Relaxed crystal structures

Ta2BSe2 (R-3m), relaxed in r2SCAN+rVV10:
{"group": "R-3m", "cell": {"a": 3.399, "c": 26.072}, "sites": [["B", "3a", 0, 0, 0], ["Ta", "6c", 0, 0, 0.3791], ["Se", "6c", 0, 0, 0.1118]]}

Ta2BS2 (R-3m), relaxed in PBEsol:
{"group": "R-3m", "cell": {"a": 3.289, "c": 25.685}, "sites": [["B", "3a", 0, 0, 0], ["Ta", "6c", 0, 0, 0.3822], ["S", "6c", 0, 0, 0.223]]}

Nb2BS2 (R-3m), relaxed in r2SCAN+rVV10:
{"group": "R-3m", "cell": {"a": 3.323, "c": 25.665}, "sites": [["B", "3a", 0, 0, 0], ["Nb", "6c", 0, 0, 0.383], ["S", "6c", 0, 0, 0.2224]]}

MoB4 (R-3m), relaxed in r2SCAN+rVV10:
{"group": "R-3m", "cell": {"a": 2.939, "c": 16.496}, "sites": [["Mo", "3a", 0, 0, 0], ["B", "6c", 0, 0, 0.1376], ["B", "6c", 0, 0, 0.2409]]}

MoB4 (P63/mmc), relaxed in r2SCAN+rVV10:
{"group": "P6_3/mmc", "cell": {"a": 2.943, "c": 10.94}, "sites": [["Mo", "2c", "1/3", "2/3", 0.25], ["B", "4f", "1/3", "2/3", 0.4549], ["B", "4f", "1/3", "2/3", 0.6116]]}

MoB4 (R-3m), relaxed in LDA:
{"group": "R-3m", "cell": {"a": 2.906, "c": 16.389}, "sites": [["Mo", "3a", 0, 0, 0], ["B", "6c", 0, 0, 0.1377], ["B", "6c", 0, 0, 0.2408]]}

WB4 (R-3m), relaxed in r2SCAN+rVV10:
{"group": "R-3m", "cell": {"a": 2.941, "c": 16.491}, "sites": [["W", "3a", 0, 0, 0], ["B", "6c", 0, 0, 0.1371], ["B", "6c", 0, 0, 0.2407]]}

MoB4 (P-3m1), relaxed in r2SCAN+rVV10:
{"group": "P-3m1", "cell": {"a": 5.197, "c": 21.975}, "sites": [["Mo", "2d", "1/3", "2/3", -0.0007], ["Mo", "2c", 0, 0, 0.1407], ["Mo", "2d", "1/3", "2/3", 0.8585], ["Mo", "2d", "1/3", "2/3", 0.285], ["Mo", "2c", 0, 0, 0.4301], ["Mo", "2d", "1/3", "2/3", 0.5715], ["B", "6i", 0.8811, 0.1189, 0.2853], ["B", "12j", 0.3314, -0.0021, 0.0706], ["B", "12j", 0.3343, 0.0026, 0.2139], ["B", "12j", 0.3347, 0.0029, 0.3566], ["B", "6h", 0.3356, 0, 0.5]]}
